Relaxed crystal structures

HgCdO2 (R-3m), relaxed in HSE06:
{"group": "R-3m", "cell": {"a": 3.522, "c": 18.582}, "sites": [["Hg", "3a", 0, 0, 0], ["Cd", "3b", 0, 0, 0.5], ["O", "6c", 0, 0, 0.1055]]}

CdTa2O6 (P-31m), relaxed in HSE06:
{"group": "P-31m", "cell": {"a": 5.268, "c": 4.816}, "sites": [["Cd", "1a", 0, 0, 0], ["Ta", "2d", "1/3", "2/3", 0.5], ["O", "6k", 0.3669, 0, 0.2796]]}

HgCdHf2O6 (R3), relaxed in HSE06:
{"group": "R3", "cell": {"a": 5.557, "c": 15.094}, "sites": [["Cd", "3a", 0, 0, 0.364], ["Hg", "3a", 0, 0, 0.6243], ["Hf", "3a", 0, 0, 0.1512], ["Hf", "3a", 0, 0, 0.8455], ["O", "9b", 0.3136, 0.0406, 0.2438], ["O", "9b", 0.6843, 0.9748, 0.7602]]}

CdPa2O6 (P-31m), relaxed in HSE06:
{"group": "P-31m", "cell": {"a": 5.915, "c": 4.554}, "sites": [["Cd", "1a", 0, 0, 0], ["Pa", "2d", "1/3", "2/3", 0.5], ["O", "6k", 0.3541, 0, 0.2745]]}

CdZrO3 (R-3), relaxed in HSE06:
{"group": "R-3", "cell": {"a": 5.541, "c": 14.957}, "sites": [["Cd", "6c", 0, 0, 0.364], ["Zr", "6c", 0, 0, 0.1493], ["O", "18f", 0.3121, 0.0283, 0.243]]}

CdPtO3 (R-3), relaxed in HSE06:
{"group": "R-3", "cell": {"a": 5.348, "c": 14.986}, "sites": [["Cd", "6c", 0, 0, 0.3669], ["Pt", "6c", 0, 0, 0.1614], ["O", "18f", 0.3173, 0.0296, 0.2396]]}
